Relaxed structures from a DFT study of O on N's site next to a vacancy of N in Si3N4 (P63/m); on the N site with 3 Si at a mean 1.73 Å and the N site with 3 Si at a mean 1.74 Å

They can include metastable forms, forms that only their symmetry keeps from distorting, and reference structures, such as a clean host or a free molecule. Many lattices were held, and may come from another functional. Learned potentials proposed many of the starting structures, and made any amorphous part.

A supercell with the defect (94 N, 1 O and 72 Si atoms, charge +1, net moment 1 μB), relaxed in HSE06:
167
Lattice="0 -13.173 0 11.4082 -6.5865 0 -3.8027 6.5865 11.6245" pbc="T T T"
N 7.612 -8.757 0.637
N 8.616 -15.363 0.724
Si 5.41 -14.672 0.718
Si 10.012 -14.343 0.73
N 5.275 -12.933 0.696
N 1.373 -11.208 0.723
N 8.983 -11.206 0.692
Si -0.22 -10.518 0.719
Si 7.409 -10.476 0.696
N -0.022 -8.797 0.728
N 4.798 -8.75 0.726
Si 1.563 -8.114 0.747
Si 9.211 -8.1 0.725
Si 6.204 -7.739 0.725
N 1.413 -6.384 0.739
N 9.014 -6.386 0.729
N 5.177 -4.61 0.734
Si 3.595 -3.894 0.738
N 1.03 -2.177 0.731
N 3.816 -2.176 0.733
Si 2.428 -1.148 0.729
N 10.388 -17.591 2.179
Si 7.812 -15.85 2.18
N 6.231 -15.135 2.175
N 2.401 -13.374 2.182
N 9.99 -13.379 2.172
Si 5.2 -12 2.162
Si 9.815 -11.654 2.169
Si 2.212 -11.649 2.179
N 3.806 -10.974 2.172
N 6.6 -10.971 2.153
Si 4.003 -9.256 2.187
N 2.414 -8.56 2.191
N 10.03 -8.561 2.175
N 6.192 -6.794 2.176
Si 1.386 -5.427 2.19
Si 8.984 -5.431 2.182
Si 6.011 -5.065 2.187
N -0.002 -4.391 2.174
N 2.785 -4.396 2.191
N 7.602 -4.393 2.182
Si 0.214 -2.676 2.181
N 8.622 -15.349 3.63
Si 5.399 -14.682 3.625
Si 10.025 -14.326 3.63
N 5.223 -12.956 3.613
N 1.374 -11.203 3.633
N 8.982 -11.2 3.621
Si -0.212 -10.495 3.63
Si 7.398 -10.493 3.621
N -0.002 -8.777 3.633
N 4.816 -8.76 3.635
N 7.602 -8.776 3.609
Si 1.588 -8.099 3.645
Si 9.194 -8.103 3.627
Si 6.218 -7.739 3.632
N 1.422 -6.368 3.65
N 9.014 -6.379 3.634
N 5.176 -4.617 3.644
Si 3.596 -3.901 3.646
N 1.015 -2.167 3.632
Si 2.422 -1.149 3.635
N 3.807 -2.185 3.656
Si 5.183 -12.015 5.071
Si 2.208 -11.651 5.085
N 3.8 -10.979 5.084
N 6.588 -11.001 5.072
Si 4.007 -9.263 5.086
N 2.428 -8.548 5.094
N -1.405 -6.787 5.081
N 6.186 -6.794 5.091
Si 1.398 -5.413 5.102
Si 8.989 -5.43 5.087
Si -1.59 -5.062 5.079
Si 6.011 -5.068 5.096
N 0.004 -4.386 5.089
N 2.796 -4.38 5.112
N 7.602 -4.393 5.094
Si 0.202 -2.669 5.08
Si 7.819 -2.678 5.081
N -1.389 -1.977 5.079
N 6.229 -1.972 5.081
N 2.394 -0.207 5.094
N -1.02 2.184 5.087
N 8.635 -15.352 6.532
N 5.214 -12.971 6.525
N 1.374 -11.196 6.538
N 8.979 -11.207 6.535
Si -0.208 -10.481 6.536
Si 7.386 -10.518 6.536
N 0.012 -8.763 6.54
N 4.813 -8.777 6.542
N 7.583 -8.798 6.529
Si 9.168 -8.115 6.524
Si 6.209 -7.756 6.534
Si -1.375 -7.735 6.534
N 9.016 -6.387 6.537
N 0.996 -2.162 6.541
Si 5.41 -1.513 6.532
Si 2.403 -1.152 6.544
Si 1.607 -8.086 6.55
N 1.472 -6.346 6.568
N 5.18 -4.621 6.573
Si 3.607 -3.889 6.57
N 3.811 -2.17 6.628
Si 5.17 -12.055 7.99
N 3.803 -10.999 8
N 6.581 -11.041 7.995
Si 4.013 -9.278 7.993
N 2.434 -8.563 7.997
N -1.408 -6.794 7.99
N 6.186 -6.811 7.995
Si 1.42 -5.385 8.015
Si -1.592 -5.072 7.988
Si 6.058 -5.098 7.986
N 0.002 -4.392 7.993
N 7.628 -4.407 7.994
N 2.781 -4.257 8.049
Si 0.145 -2.678 7.964
Si 7.852 -2.695 7.984
N -1.429 -1.991 7.976
N 6.253 -1.999 7.974
N 2.353 -0.203 7.997
Si -2.395 1.14 7.994
Si 2.201 1.538 7.993
N -1.012 2.185 7.993
Si 7.389 -10.523 9.441
N 0.012 -8.767 9.447
N 4.819 -8.785 9.445
N 7.588 -8.804 9.442
Si 1.605 -8.093 9.446
Si 6.215 -7.768 9.444
Si -1.373 -7.736 9.444
N 1.459 -6.358 9.444
O 5.321 -4.694 9.445
N -2.425 -4.623 9.442
Si 3.356 -3.344 9.445
N 0.848 -2.118 9.446
Si 5.438 -1.616 9.441
Si -2.234 -1.538 9.447
Si 2.224 -1.108 9.447
N 5.148 0.107 9.44
N -2.376 0.192 9.449
N 1.37 1.975 9.448
Si -0.21 2.692 9.448
N -2.77 4.401 9.443
N 2.782 -4.258 10.841
N 3.802 -10.999 10.89
N 6.58 -11.041 10.885
Si 4.013 -9.278 10.897
N 2.433 -8.564 10.895
N -1.407 -6.794 10.897
N 6.186 -6.811 10.893
Si 1.42 -5.385 10.874
Si -1.592 -5.073 10.896
Si 6.058 -5.098 10.903
N 0.002 -4.392 10.894
N 7.628 -4.407 10.898
Si 0.145 -2.678 10.928
N -1.429 -1.99 10.917
N 6.252 -2 10.908
N 2.352 -0.202 10.896
Si -2.395 1.14 10.905
Si 5.169 1.118 10.891
Si 2.201 1.538 10.902
N -1.012 2.186 10.905
Si -3.557 3.892 10.903
